Relaxed crystal structures

Sc4O3N2 (Cmcm), relaxed in r2SCAN:
{"group": "Cmcm", "cell": {"a": 3.062, "b": 10.32, "c": 12.84}, "sites": [["Sc", "4a", 0, 0, 0], ["Sc", "8f", 0, 0.263, 0.1077], ["Sc", "4c", 0, 0.5213, 0.25], ["O", "4c", 0, 0.1585, 0.25], ["N", "8f", 0, 0.3617, 0.5496], ["O", "8f", 0, 0.0914, 0.6505]]}

Hf2ON2 (Ibca), relaxed in r2SCAN:
{"group": "Ibca", "cell": {"a": 10.068, "b": 10.006, "c": 10.059}, "sites": [["Hf", "8b", 0.25, 0.25, 0.25], ["Hf", "8c", 0.9688, 0, 0.25], ["Hf", "8d", 0.25, 0.9726, 0], ["Hf", "8e", 0, 0.25, 0.9578], ["O", "16f", 0.3977, 0.1593, 0.3771], ["N", "16f", 0.3776, 0.3918, 0.1502], ["N", "16f", 0.1524, 0.3836, 0.3889]]}

Ti3B16O6N16 (P-3), relaxed in r2SCAN:
{"group": "P-3", "cell": {"a": 5.021, "c": 18.753}, "sites": [["Ti", "1a", 0, 0, 0], ["Ti", "2d", "1/3", "2/3", 0.0134], ["O", "6g", 0.3377, 0.0093, 0.0527], ["B", "2d", "2/3", "1/3", 0.2247], ["B", "6g", 0.1665, 0.3331, 0.2246], ["N", "2d", "1/3", "2/3", 0.2239], ["N", "6g", 0.3333, 0.1668, 0.2248], ["N", "2d", "2/3", "1/3", 0.4082], ["N", "6g", 0.1667, 0.3333, 0.4082], ["B", "2d", "1/3", "2/3", 0.4082], ["B", "6g", 0.3333, 0.1667, 0.4082]]}

Ti3B20O6N20 (P1), relaxed in r2SCAN:
{"group": "P1", "cell": {"a": 5.017, "b": 5.017, "c": 22.246, "alpha": 86.75, "beta": 90, "gamma": 120}, "sites": [["Ti", "1a", 0, 0, 0], ["Ti", "1a", 0.3314, 0.6628, 0.0116], ["Ti", "1a", 0.6685, 0.3371, 0.9888], ["O", "1a", 0.3303, -0.0054, 0.0447], ["O", "1a", 0.983, 0.3133, 0.0447], ["O", "1a", 0.6643, 0.6473, 0.0447], ["O", "1a", 0.6696, 1.0053, 0.9556], ["O", "1a", 0.0169, 0.6865, 0.9556], ["O", "1a", 0.3358, 0.3527, 0.9556], ["N", "1a", 0.3032, 0.1063, 0.1902], ["N", "1a", 0.8031, 0.106, 0.1902], ["N", "1a", 0.3034, 0.6065, 0.1893], ["N", "1a", 0.8034, 0.6062, 0.1902], ["B", "1a", 0.4702, 0.4396, 0.1899], ["B", "1a", 0.9697, 0.4394, 0.1899], ["B", "1a", 0.4699, 0.9399, 0.1899], ["B", "1a", 0.9699, 0.9395, 0.1902], ["B", "1a", 0.2774, 0.0547, 0.3451], ["B", "1a", 0.7774, 0.0547, 0.3451], ["B", "1a", 0.2774, 0.5546, 0.3451], ["B", "1a", 0.7774, 0.5547, 0.3451], ["N", "1a", 0.4441, 0.388, 0.3451], ["N", "1a", 0.9441, 0.388, 0.3451], ["N", "1a", 0.4441, 0.888, 0.3451], ["N", "1a", 0.9441, 0.888, 0.3451], ["N", "1a", 0.2515, 0.0027, 0.5002], ["N", "1a", 0.7515, 0.0027, 0.5002], ["N", "1a", 0.2515, 0.5027, 0.5002], ["N", "1a", 0.7515, 0.5027, 0.5002], ["B", "1a", 0.4181, 0.3361, 0.5002], ["B", "1a", 0.9181, 0.3361, 0.5002], ["B", "1a", 0.4181, 0.8361, 0.5002], ["B", "1a", 0.9181, 0.8361, 0.5002], ["B", "1a", 0.2254, -0.0494, 0.6552], ["B", "1a", 0.7254, -0.0494, 0.6552], ["B", "1a", 0.2254, 0.4506, 0.6552], ["B", "1a", 0.7254, 0.4506, 0.6552], ["N", "1a", 0.3921, 0.284, 0.6552], ["N", "1a", 0.8921, 0.284, 0.6552], ["N", "1a", 0.3921, 0.784, 0.6552], ["N", "1a", 0.8921, 0.784, 0.6552], ["N", "1a", 0.6992, -0.1016, 0.8102], ["N", "1a", 0.1993, -0.1013, 0.8102], ["N", "1a", 0.199, 0.3985, 0.8102], ["N", "1a", 0.6991, 0.3983, 0.8109], ["B", "1a", 0.3656, 0.2318, 0.8104], ["B", "1a", 0.8658, 0.2316, 0.8104], ["B", "1a", 0.3658, 0.7318, 0.8103], ["B", "1a", 0.866, 0.732, 0.8104]]}

B7O3N5 (P-6m2), relaxed in r2SCAN:
{"group": "P-6m2", "cell": {"a": 4.975, "c": 6.617}, "sites": [["B", "3j", 0.4954, 0.5046, 0], ["O", "3j", 0.1754, 0.8246, 0], ["N", "1e", "2/3", "1/3", 0], ["N", "1b", 0, 0, 0.5], ["N", "3k", 0.5, 0.5, 0.5], ["B", "1f", "2/3", "1/3", 0.5], ["B", "3k", 0.1662, 0.8338, 0.5]]}

Ti3B27O9N25 (P1), relaxed in r2SCAN:
{"group": "P1", "cell": {"a": 5.008, "b": 5.008, "c": 28.812, "alpha": 87.48, "beta": 92.5, "gamma": 120}, "sites": [["Ti", "1a", -0.0007, -0.0624, -0.0016], ["Ti", "1a", 0.3348, 0.6021, 0.0115], ["Ti", "1a", 0.665, 0.2719, 0.993], ["O", "1a", 0.3419, -0.0571, 0.0353], ["O", "1a", 0.9939, 0.2564, 0.0353], ["O", "1a", 0.6804, 0.5949, 0.0353], ["O", "1a", 0.6531, 0.9322, 0.9665], ["O", "1a", 0.0049, 0.6131, 0.9665], ["O", "1a", 0.324, 0.2839, 0.9665], ["O", "1a", 0.5338, 0.9329, 0.1412], ["O", "1a", 0.5329, 0.4037, 0.1412], ["O", "1a", 0.0046, 0.4046, 0.1412], ["N", "1a", 0.0237, -0.0862, 0.141], ["B", "1a", 0.8518, 0.5708, 0.1412], ["B", "1a", 0.8527, 1.0857, 0.1411], ["B", "1a", 0.3667, 0.0848, 0.1412], ["N", "1a", 0.3762, 0.061, 0.2557], ["N", "1a", 0.8761, 0.061, 0.2557], ["N", "1a", 0.3763, 0.5609, 0.2564], ["N", "1a", 0.8761, 0.561, 0.2557], ["B", "1a", 0.0433, 0.3945, 0.2559], ["B", "1a", 0.5426, 0.3945, 0.2559], ["B", "1a", 0.0428, 0.8943, 0.2557], ["B", "1a", 0.5426, 0.8938, 0.2559], ["B", "1a", 0.396, 0.0405, 0.3755], ["B", "1a", 0.896, 0.0405, 0.3755], ["B", "1a", 0.396, 0.5405, 0.3755], ["B", "1a", 0.896, 0.5405, 0.3755], ["N", "1a", 0.0626, 0.3738, 0.3755], ["N", "1a", 0.5626, 0.3738, 0.3755], ["N", "1a", 0.0626, 0.8738, 0.3755], ["N", "1a", 0.5626, 0.8739, 0.3755], ["N", "1a", 0.4159, 0.0202, 0.4952], ["N", "1a", 0.9159, 0.0202, 0.4952], ["N", "1a", 0.4159, 0.5202, 0.4952], ["N", "1a", 0.9159, 0.5202, 0.4952], ["B", "1a", 0.0825, 0.3535, 0.4952], ["B", "1a", 0.5825, 0.3535, 0.4952], ["B", "1a", 0.0825, 0.8535, 0.4952], ["B", "1a", 0.5825, 0.8535, 0.4952], ["B", "1a", 0.4358, -0.0001, 0.6148], ["B", "1a", 0.9358, -0.0001, 0.6148], ["B", "1a", 0.4358, 0.4999, 0.6148], ["B", "1a", 0.9358, 0.4999, 0.6148], ["N", "1a", 0.1025, 0.3333, 0.6148], ["N", "1a", 0.6025, 0.3333, 0.6148], ["N", "1a", 0.1025, 0.8333, 0.6148], ["N", "1a", 0.6025, 0.8333, 0.6148], ["N", "1a", 0.4555, -0.0205, 0.7345], ["N", "1a", 0.9555, -0.0205, 0.7344], ["N", "1a", 0.4555, 0.4795, 0.7345], ["N", "1a", 0.9555, 0.4795, 0.7345], ["B", "1a", 0.1221, 0.3128, 0.7344], ["B", "1a", 0.6221, 0.3128, 0.7344], ["B", "1a", 0.1221, 0.8128, 0.7344], ["B", "1a", 0.6221, 0.8128, 0.7344], ["B", "1a", 0.4751, -0.041, 0.8542], ["B", "1a", 0.9751, -0.0407, 0.8539], ["B", "1a", 0.4749, 0.4592, 0.8542], ["B", "1a", 0.9753, 0.4594, 0.8542], ["N", "1a", 0.1416, 0.2926, 0.854], ["N", "1a", 0.6418, 0.2925, 0.8546], ["N", "1a", 0.1419, 0.7928, 0.854], ["N", "1a", 0.6418, 0.7925, 0.854]]}

Ti2B16ON16(BO3)2 (P-3), relaxed in r2SCAN:
{"group": "P-3", "cell": {"a": 5.007, "c": 21.573}, "sites": [["Ti", "2c", 0, 0, 0.0838], ["O", "1a", 0, 0, 0], ["O", "6g", 0.2923, 0.3757, 0.1106], ["B", "2d", "1/3", "2/3", 0.1116], ["B", "2d", "2/3", "1/3", 0.2604], ["B", "6g", 0.1666, 0.3331, 0.2606], ["N", "2d", "1/3", "2/3", 0.2601], ["N", "6g", 0.3333, 0.1665, 0.2607], ["N", "2d", "2/3", "1/3", 0.4202], ["N", "6g", 0.1667, 0.3333, 0.4202], ["B", "2d", "1/3", "2/3", 0.4202], ["B", "6g", 0.3333, 0.1667, 0.4202]]}

Hf32O15N32 (P1), relaxed in r2SCAN:
{"group": "P1", "cell": {"a": 10.068, "b": 10.011, "c": 10.047, "alpha": 90.01, "beta": 90.03, "gamma": 90.08}, "sites": [["Hf", "1a", 0.25, 0.25, 0.25], ["Hf", "1a", 0.7524, 0.2475, 0.2521], ["Hf", "1a", 0.2525, 0.7485, 0.2515], ["Hf", "1a", 0.2529, 0.2481, 0.7508], ["Hf", "1a", 0.7529, 0.7479, 0.252], ["Hf", "1a", 0.7518, 0.2484, 0.7517], ["Hf", "1a", 0.2528, 0.7486, 0.7514], ["Hf", "1a", 0.7527, 0.7485, 0.7515], ["Hf", "1a", 0.9719, -0.0016, 0.2515], ["Hf", "1a", 0.0328, 0.499, 0.2518], ["Hf", "1a", 0.5335, -0.0012, 0.7508], ["Hf", "1a", 0.0339, -0.0017, 0.7519], ["Hf", "1a", 0.9714, 0.4985, 0.7516], ["Hf", "1a", 0.4755, -0.0053, 0.2496], ["Hf", "1a", 0.4714, 0.4979, 0.7515], ["Hf", "1a", 0.5328, 0.4982, 0.2518], ["Hf", "1a", 0.2531, 0.9712, 0.0028], ["Hf", "1a", 0.2523, 0.0241, 0.5006], ["Hf", "1a", 0.7522, 0.5253, 0.0018], ["Hf", "1a", 0.753, 0.0255, 0.0012], ["Hf", "1a", 0.7527, 0.9715, 0.5018], ["Hf", "1a", 0.2522, 0.4716, 0.0008], ["Hf", "1a", 0.7524, 0.4707, 0.5017], ["Hf", "1a", 0.2527, 0.5252, 0.5015], ["Hf", "1a", 0.0024, 0.2484, 0.9589], ["Hf", "1a", 0.502, 0.248, 0.0452], ["Hf", "1a", 0.0025, 0.7481, 0.5439], ["Hf", "1a", 0.0025, 0.7485, 0.0437], ["Hf", "1a", 0.5028, 0.7483, 0.9589], ["Hf", "1a", 0.0029, 0.2487, 0.4601], ["Hf", "1a", 0.5028, 0.7482, 0.4597], ["Hf", "1a", 0.5029, 0.2486, 0.5417], ["O", "1a", 0.6047, 0.3394, 0.3792], ["O", "1a", 0.1041, 0.1574, 0.6252], ["O", "1a", 0.3987, 0.8373, 0.1231], ["O", "1a", 0.605, 0.8396, 0.6245], ["O", "1a", 0.4007, 0.6579, 0.6247], ["O", "1a", 0.9009, 0.8393, 0.3787], ["O", "1a", 0.6042, 0.1577, 0.8788], ["O", "1a", 0.9004, 0.6579, 0.8787], ["O", "1a", 0.1056, 0.8395, 0.8795], ["O", "1a", 0.6044, 0.6576, 0.1246], ["O", "1a", 0.9001, 0.3394, 0.6245], ["O", "1a", 0.1037, 0.3397, 0.1243], ["O", "1a", 0.9006, 0.1578, 0.1246], ["O", "1a", 0.4003, 0.3385, 0.8789], ["O", "1a", 0.1045, 0.658, 0.3786], ["N", "1a", 0.3792, 0.3908, 0.1512], ["N", "1a", 0.6259, 0.1059, 0.151], ["N", "1a", 0.1252, 0.3897, 0.8504], ["N", "1a", 0.3798, 0.6071, 0.3514], ["N", "1a", 0.6252, 0.6065, 0.8514], ["N", "1a", 0.3802, 0.8912, 0.8513], ["N", "1a", 0.8797, 0.6067, 0.1518], ["N", "1a", 0.6247, 0.3898, 0.652], ["N", "1a", 0.8803, 0.8902, 0.6521], ["N", "1a", 0.1252, 0.6064, 0.6519], ["N", "1a", 0.6265, 0.8891, 0.352], ["N", "1a", 0.8805, 0.1068, 0.8511], ["N", "1a", 0.127, 0.1076, 0.3514], ["N", "1a", 0.8795, 0.39, 0.3513], ["N", "1a", 0.3805, 0.107, 0.647], ["N", "1a", 0.125, 0.8906, 0.1523], ["N", "1a", 0.1537, 0.3829, 0.3905], ["N", "1a", 0.8513, 0.1147, 0.3907], ["N", "1a", 0.3507, 0.3821, 0.6127], ["N", "1a", 0.1544, 0.6149, 0.1124], ["N", "1a", 0.8501, 0.6148, 0.6127], ["N", "1a", 0.1546, 0.8814, 0.6131], ["N", "1a", 0.6547, 0.6143, 0.3906], ["N", "1a", 0.8502, 0.3821, 0.8908], ["N", "1a", 0.655, 0.8822, 0.8899], ["N", "1a", 0.3503, 0.6149, 0.8902], ["N", "1a", 0.8505, 0.8822, 0.1129], ["N", "1a", 0.6553, 0.1154, 0.6127], ["N", "1a", 0.3507, 0.1147, 0.1185], ["N", "1a", 0.6543, 0.3816, 0.1133], ["N", "1a", 0.1562, 0.1151, 0.8913], ["N", "1a", 0.3514, 0.8829, 0.3896]]}

TiB4O2N4 (P-1), relaxed in r2SCAN:
{"group": "P-1", "cell": {"a": 4.976, "b": 6.661, "c": 21.035, "alpha": 92.22, "beta": 90.58, "gamma": 79.52}, "sites": [["Ti", "2i", 0.7508, 0.0066, 0.0545], ["Ti", "2i", 0.0841, 0.3399, 0.0545], ["Ti", "2i", 0.4174, 0.6733, 0.0545], ["O", "2i", 0.0837, 0.8362, 0.0238], ["O", "2i", 0.417, 0.1696, 0.0239], ["O", "2i", 0.7503, 0.5029, 0.0238], ["O", "2i", 0.9182, 0.179, 0.1031], ["O", "2i", 0.2511, 0.5126, 0.1031], ["O", "2i", 0.5849, 0.8456, 0.103], ["N", "2i", 0.2751, 0.3611, 0.2544], ["N", "2i", 0.1085, 0.0278, 0.2543], ["N", "2i", 0.6085, 0.028, 0.2545], ["N", "2i", 0.7751, 0.3614, 0.2545], ["N", "2i", 0.4418, 0.6945, 0.2542], ["N", "2i", 0.9418, 0.6946, 0.2541], ["B", "2i", 0.0527, 0.2495, 0.2544], ["B", "2i", 0.5528, 0.2497, 0.2546], ["B", "2i", 0.2194, 0.5828, 0.2542], ["B", "2i", 0.7194, 0.583, 0.2544], ["B", "2i", 0.3862, 0.9162, 0.2543], ["B", "2i", 0.8861, 0.9163, 0.2543], ["B", "2i", 0.1096, 0.0444, 0.4181], ["B", "2i", 0.6096, 0.0444, 0.4181], ["B", "2i", 0.2763, 0.3777, 0.4181], ["B", "2i", 0.7763, 0.3777, 0.4181], ["B", "2i", 0.443, 0.7111, 0.4181], ["B", "2i", 0.943, 0.7111, 0.4181], ["N", "2i", 0.0539, 0.2661, 0.4181], ["N", "2i", 0.5539, 0.2661, 0.4181], ["N", "2i", 0.2206, 0.5994, 0.4181], ["N", "2i", 0.7206, 0.5994, 0.4181], ["N", "2i", 0.3873, 0.9327, 0.4181], ["N", "2i", 0.8873, 0.9327, 0.4181]]}

TiB4O2N4 (P-1), relaxed in r2SCANh:
{"group": "P-1", "cell": {"a": 4.966, "b": 6.648, "c": 21.07, "alpha": 92.24, "beta": 90.54, "gamma": 79.54}, "sites": [["Ti", "2i", 0.7506, 0.0067, 0.0541], ["Ti", "2i", 0.0839, 0.34, 0.0541], ["Ti", "2i", 0.4172, 0.6733, 0.0542], ["O", "2i", 0.0836, 0.8363, 0.0237], ["O", "2i", 0.4169, 0.1696, 0.0237], ["O", "2i", 0.7502, 0.5029, 0.0237], ["O", "2i", 0.9179, 0.1791, 0.1023], ["O", "2i", 0.2508, 0.5127, 0.1023], ["O", "2i", 0.5845, 0.8457, 0.1023], ["N", "2i", 0.2755, 0.3601, 0.2545], ["N", "2i", 0.109, 0.0268, 0.2544], ["N", "2i", 0.609, 0.027, 0.2547], ["N", "2i", 0.7755, 0.3603, 0.2547], ["N", "2i", 0.4422, 0.6935, 0.2544], ["N", "2i", 0.9423, 0.6935, 0.2543], ["B", "2i", 0.0531, 0.2485, 0.2545], ["B", "2i", 0.5532, 0.2486, 0.2547], ["B", "2i", 0.2199, 0.5818, 0.2543], ["B", "2i", 0.7198, 0.5819, 0.2546], ["B", "2i", 0.3867, 0.9152, 0.2545], ["B", "2i", 0.8865, 0.9152, 0.2545], ["B", "2i", 0.1096, 0.0441, 0.4182], ["B", "2i", 0.6096, 0.0441, 0.4182], ["B", "2i", 0.2763, 0.3774, 0.4182], ["B", "2i", 0.7763, 0.3774, 0.4182], ["B", "2i", 0.4429, 0.7108, 0.4182], ["B", "2i", 0.9429, 0.7108, 0.4182], ["N", "2i", 0.0539, 0.2658, 0.4182], ["N", "2i", 0.5539, 0.2658, 0.4182], ["N", "2i", 0.2205, 0.5991, 0.4182], ["N", "2i", 0.7206, 0.5991, 0.4182], ["N", "2i", 0.3872, 0.9324, 0.4182], ["N", "2i", 0.8872, 0.9324, 0.4182]]}

TiB4O2N4 (P3), relaxed in r2SCAN:
{"group": "P3", "cell": {"a": 5.026, "c": 15.292}, "sites": [["Ti", "1a", 0, 0, 0], ["Ti", "1b", "1/3", "2/3", 0.0166], ["Ti", "1c", "2/3", "1/3", 0.984], ["O", "3d", 0.3374, 0.009, 0.0648], ["O", "3d", 0.6624, 0.9909, 0.9357], ["N", "1b", "1/3", "2/3", 0.2749], ["N", "3d", 0.3333, 0.1668, 0.276], ["B", "1c", "2/3", "1/3", 0.2758], ["B", "3d", 0.1665, 0.3331, 0.2757], ["B", "1b", "1/3", "2/3", 0.5002], ["B", "3d", 0.3333, 0.1667, 0.5002], ["N", "1a", 0, 0, 0.5002], ["N", "3d", 0.5, 0, 0.5003], ["B", "1a", 0, 0, 0.7244], ["B", "3d", 0.5, -0.0002, 0.7248], ["N", "1c", "2/3", "1/3", 0.7257], ["N", "3d", 0.1665, 0.3333, 0.7245]]}
